Relaxed structures from a DFT study of cyclo[C(CHCH3)CHCHCHCH] adsorbed on Ru(10-11)

They can include metastable forms and reference structures, such as a clean host or a free molecule. Learned potentials proposed many of the starting structures, and made any amorphous part.

A slab (C7H8Ru56), relaxed in rev-vdW-DF2 with the first 28 atoms held:
71
Lattice="9.7555 0 0 -4.8777 9.4871 0 0 0 22.5" pbc="T T F"
Ru 3.493 0 6
Ru 8.371 1.355 6
Ru 3.493 2.711 6
Ru -1.385 4.066 6
Ru 3.493 5.421 6
Ru -1.385 6.777 6
Ru 3.493 8.132 6
Ru 0.866 0 6.343
Ru 5.743 1.355 6.343
Ru 0.866 2.711 6.343
Ru 5.744 4.066 6.343
Ru 0.866 5.421 6.343
Ru 5.744 6.777 6.343
Ru 0.866 8.132 6.343
Ru 7.241 0 8.058
Ru 2.363 1.355 8.058
Ru 7.241 2.711 8.058
Ru 2.363 4.066 8.058
Ru -2.515 5.421 8.058
Ru 2.363 6.777 8.058
Ru -2.515 8.132 8.058
Ru 4.614 0 8.401
Ru -0.264 1.355 8.401
Ru 4.614 2.711 8.401
Ru -0.264 4.066 8.401
Ru 4.614 5.421 8.401
Ru -0.264 6.777 8.401
Ru 4.614 8.132 8.401
Ru 1.229 0.004 10.131
Ru 1.216 2.715 10.146
Ru 6.096 4.077 10.147
Ru 6.105 6.788 10.133
Ru 6.102 1.355 10.157
Ru 1.224 5.433 10.153
Ru 1.211 8.138 10.154
Ru 3.485 1.352 10.495
Ru 8.344 2.71 10.487
Ru 3.474 4.079 10.489
Ru -1.397 5.439 10.493
Ru 3.471 6.793 10.495
Ru -1.381 8.136 10.482
Ru 3.469 9.478 10.494
Ru 0.146 1.36 12.136
Ru 5.006 2.745 12.139
Ru 0.132 4.045 12.133
Ru 5.017 5.431 12.145
Ru 5.027 8.138 12.145
Ru 5.024 0.04 12.187
Ru 0.153 6.752 12.19
Ru 7.261 1.423 12.423
Ru 2.337 2.725 12.421
Ru 7.218 4.066 12.419
Ru 2.384 5.359 12.425
Ru 2.316 0.027 12.456
Ru -2.564 6.761 12.458
Ru 2.47 8.139 12.546
C -1.01 7.383 14.074
C -1.044 8.873 14.072
C 0.376 6.969 14.307
C 0.317 9.354 14.313
C 1.203 8.185 14.464
H -1.832 6.811 14.566
H -1.892 9.406 14.566
H 5.392 0.811 14.825
H 0.632 6.044 14.831
C 2.59 8.213 14.767
H 7.76 0.887 14.926
H 3.029 7.257 15.076
H 4.334 9.406 15.227
C 3.245 9.429 15.374
H 3.041 9.484 16.46

A slab (C7H8Ru56), relaxed in rev-vdW-DF2 with the first 28 atoms held:
71
Lattice="9.7555 0 0 -4.8777 9.4871 0 0 0 22.5" pbc="T T F"
Ru 3.493 0 6
Ru 8.371 1.355 6
Ru 3.493 2.711 6
Ru -1.385 4.066 6
Ru 3.493 5.421 6
Ru -1.385 6.777 6
Ru 3.493 8.132 6
Ru 0.866 0 6.343
Ru 5.743 1.355 6.343
Ru 0.866 2.711 6.343
Ru 5.744 4.066 6.343
Ru 0.866 5.421 6.343
Ru 5.744 6.777 6.343
Ru 0.866 8.132 6.343
Ru 7.241 0 8.058
Ru 2.363 1.355 8.058
Ru 7.241 2.711 8.058
Ru 2.363 4.066 8.058
Ru -2.515 5.421 8.058
Ru 2.363 6.777 8.058
Ru -2.515 8.132 8.058
Ru 4.614 0 8.401
Ru -0.264 1.355 8.401
Ru 4.614 2.711 8.401
Ru -0.264 4.066 8.401
Ru 4.614 5.421 8.401
Ru -0.264 6.777 8.401
Ru 4.614 8.132 8.401
Ru 1.218 0.001 10.145
Ru 6.1 4.072 10.133
Ru 6.102 6.783 10.145
Ru 6.091 1.366 10.152
Ru 1.227 2.71 10.168
Ru 1.226 5.436 10.151
Ru 1.221 8.138 10.152
Ru 3.469 1.36 10.489
Ru -1.379 2.73 10.484
Ru 3.462 4.063 10.482
Ru -1.356 5.433 10.504
Ru 3.467 6.778 10.482
Ru -1.382 8.125 10.507
Ru 3.472 9.484 10.483
Ru 4.997 0.033 12.148
Ru 0.11 1.324 12.14
Ru 5.007 2.709 12.142
Ru 5.031 5.423 12.126
Ru 5.006 8.127 12.144
Ru 0.092 4.06 12.169
Ru 0.108 6.805 12.234
Ru 7.218 1.366 12.421
Ru 7.189 4.054 12.396
Ru -2.544 6.778 12.429
Ru 2.375 8.2 12.419
Ru -2.55 9.48 12.418
Ru 2.362 2.689 12.523
Ru 2.464 5.436 12.459
C 0.201 4.038 14.315
C 0.758 5.391 14.401
H -2.086 6.068 14.447
C 0.047 6.654 14.418
C 1.325 3.084 14.486
C 2.535 3.854 14.586
C 2.199 5.274 14.559
H -0.787 3.809 14.728
H 0.681 7.472 14.793
H 1.19 2.111 14.957
H 3.482 3.484 14.976
H 2.803 6.04 15.049
C -1.347 6.711 15.001
H -1.723 7.744 15.02
H -1.383 6.316 16.035

A slab (C7H8Ru56), relaxed in rev-vdW-DF2 with the first 28 atoms held:
71
Lattice="9.7555 0 0 -4.8777 9.4871 0 0 0 22.5" pbc="T T F"
Ru 3.493 0 6
Ru 8.371 1.355 6
Ru 3.493 2.711 6
Ru -1.385 4.066 6
Ru 3.493 5.421 6
Ru -1.385 6.777 6
Ru 3.493 8.132 6
Ru 0.866 0 6.343
Ru 5.743 1.355 6.343
Ru 0.866 2.711 6.343
Ru 5.744 4.066 6.343
Ru 0.866 5.421 6.343
Ru 5.744 6.777 6.343
Ru 0.866 8.132 6.343
Ru 7.241 0 8.058
Ru 2.363 1.355 8.058
Ru 7.241 2.711 8.058
Ru 2.363 4.066 8.058
Ru -2.515 5.421 8.058
Ru 2.363 6.777 8.058
Ru -2.515 8.132 8.058
Ru 4.614 0 8.401
Ru -0.264 1.355 8.401
Ru 4.614 2.711 8.401
Ru -0.264 4.066 8.401
Ru 4.614 5.421 8.401
Ru -0.264 6.777 8.401
Ru 4.614 8.132 8.401
Ru 1.217 2.723 10.148
Ru 6.098 4.073 10.148
Ru 1.221 5.432 10.146
Ru 6.101 6.777 10.141
Ru 1.225 8.139 10.137
Ru 1.224 0.018 10.165
Ru 6.089 1.358 10.15
Ru 3.466 1.359 10.491
Ru 8.351 2.725 10.488
Ru 3.496 4.089 10.504
Ru -1.413 5.426 10.486
Ru 3.522 6.777 10.502
Ru -1.421 8.14 10.485
Ru 3.498 9.485 10.486
Ru 5.01 0.004 12.14
Ru 0.111 1.402 12.147
Ru 4.995 2.684 12.139
Ru 0.125 4.082 12.149
Ru 0.155 6.78 12.131
Ru 4.994 5.41 12.227
Ru 4.974 8.155 12.159
Ru 7.214 1.349 12.418
Ru 2.332 2.747 12.417
Ru 7.246 4.01 12.431
Ru 2.326 5.429 12.415
Ru 2.318 8.146 12.404
Ru 2.37 0.045 12.524
Ru -2.418 6.78 12.455
C 5.095 8.2 14.291
C 5.007 5.601 14.404
C 5.712 6.87 14.389
C -3.584 9.2 14.486
C -2.614 7.051 14.57
C -2.345 8.489 14.605
H 6.691 4.232 14.745
H 3.944 5.716 14.675
H 4.097 8.369 14.712
H 1.107 0.689 14.933
H -1.424 8.901 15.016
H 5.087 3.532 15.056
C 5.674 4.458 15.141
H -1.969 6.321 15.061
H 5.81 4.693 16.214

A slab (C7H8Ru56), relaxed in rev-vdW-DF2 with the first 28 atoms held:
71
Lattice="9.7555 0 0 -4.8777 9.4871 0 0 0 22.5" pbc="T T F"
Ru 3.493 0 6
Ru 8.371 1.355 6
Ru 3.493 2.711 6
Ru -1.385 4.066 6
Ru 3.493 5.421 6
Ru -1.385 6.777 6
Ru 3.493 8.132 6
Ru 0.866 0 6.343
Ru 5.743 1.355 6.343
Ru 0.866 2.711 6.343
Ru 5.744 4.066 6.343
Ru 0.866 5.421 6.343
Ru 5.744 6.777 6.343
Ru 0.866 8.132 6.343
Ru 7.241 0 8.058
Ru 2.363 1.355 8.058
Ru 7.241 2.711 8.058
Ru 2.363 4.066 8.058
Ru -2.515 5.421 8.058
Ru 2.363 6.777 8.058
Ru -2.515 8.132 8.058
Ru 4.614 0 8.401
Ru -0.264 1.355 8.401
Ru 4.614 2.711 8.401
Ru -0.264 4.066 8.401
Ru 4.614 5.421 8.401
Ru -0.264 6.777 8.401
Ru 4.614 8.132 8.401
Ru 1.212 0.002 10.117
Ru 6.094 4.079 10.146
Ru 6.104 6.793 10.136
Ru 6.104 1.358 10.159
Ru 1.216 2.711 10.151
Ru 1.224 5.429 10.152
Ru 1.239 8.14 10.181
Ru 8.366 0.006 10.482
Ru 3.476 1.339 10.5
Ru 8.345 2.717 10.485
Ru 3.47 4.073 10.495
Ru -1.399 5.439 10.488
Ru 3.474 6.769 10.473
Ru -1.388 8.148 10.482
Ru 0.132 1.351 12.145
Ru 5.011 2.745 12.137
Ru 0.123 4.046 12.139
Ru 5.017 5.439 12.146
Ru 5.005 8.137 12.132
Ru 5.033 0.04 12.17
Ru 0.149 6.755 12.182
Ru 7.263 1.433 12.428
Ru 2.338 2.718 12.418
Ru 7.218 4.072 12.419
Ru 2.378 5.361 12.428
Ru 2.35 0.017 12.503
Ru -2.559 6.764 12.457
Ru 2.425 8.145 12.517
C -0.917 7.334 14.129
C 0.484 6.948 14.299
C -0.994 8.817 14.262
C 0.382 9.322 14.305
C 1.318 8.171 14.379
C 2.68 0.029 14.637
H -1.71 6.71 14.595
H 5.489 0.773 14.819
H 3.437 2.069 14.787
H 0.773 6.021 14.8
H -2.988 8.861 15.027
H 2.158 8.206 15.09
C 2.76 1.373 15.32
H 1.766 1.841 15.371
H 3.143 1.28 16.354

A slab (C7H8Ru56), relaxed in rev-vdW-DF2 with the first 28 atoms held:
71
Lattice="9.7555 0 0 -4.8777 9.4871 0 0 0 22.5" pbc="T T F"
Ru 3.493 0 6
Ru 8.371 1.355 6
Ru 3.493 2.711 6
Ru -1.385 4.066 6
Ru 3.493 5.421 6
Ru -1.385 6.777 6
Ru 3.493 8.132 6
Ru 0.866 0 6.343
Ru 5.743 1.355 6.343
Ru 0.866 2.711 6.343
Ru 5.744 4.066 6.343
Ru 0.866 5.421 6.343
Ru 5.744 6.777 6.343
Ru 0.866 8.132 6.343
Ru 7.241 0 8.058
Ru 2.363 1.355 8.058
Ru 7.241 2.711 8.058
Ru 2.363 4.066 8.058
Ru -2.515 5.421 8.058
Ru 2.363 6.777 8.058
Ru -2.515 8.132 8.058
Ru 4.614 0 8.401
Ru -0.264 1.355 8.401
Ru 4.614 2.711 8.401
Ru -0.264 4.066 8.401
Ru 4.614 5.421 8.401
Ru -0.264 6.777 8.401
Ru 4.614 8.132 8.401
Ru 1.213 0.012 10.117
Ru 1.215 2.705 10.131
Ru 6.097 4.072 10.144
Ru 6.112 1.368 10.16
Ru 1.208 5.426 10.15
Ru 6.092 6.792 10.151
Ru 1.227 8.146 10.152
Ru 8.364 0.009 10.481
Ru 3.479 1.336 10.504
Ru 8.354 2.718 10.488
Ru 3.471 4.05 10.502
Ru -1.41 5.425 10.48
Ru 3.464 6.777 10.484
Ru -1.399 8.149 10.494
Ru 0.147 1.358 12.136
Ru 0.115 4.085 12.142
Ru 5.009 5.442 12.139
Ru 0.13 6.772 12.134
Ru 5.046 8.149 12.142
Ru 4.981 2.719 12.166
Ru 0.169 9.483 12.199
Ru 7.24 4.104 12.419
Ru 2.343 5.449 12.416
Ru -2.536 6.759 12.425
Ru 2.392 8.091 12.414
Ru 7.294 1.369 12.455
Ru 2.344 2.768 12.519
Ru -2.509 9.466 12.534
C 5.366 1.02 14.242
C 4.718 2.341 14.276
C -0.539 9.484 14.36
C 3.033 0.643 14.486
C 3.267 2.1 14.459
H 6.373 0.854 14.663
C 2.292 3.11 14.703
H -0.344 8.484 14.747
H 5.189 3.175 14.808
H 2.708 4.105 14.919
H 2.255 0.215 15.128
H 0.549 1.865 15.082
H 0.254 3.608 15.218
C 0.994 2.816 15.412
H 1.154 2.763 16.505
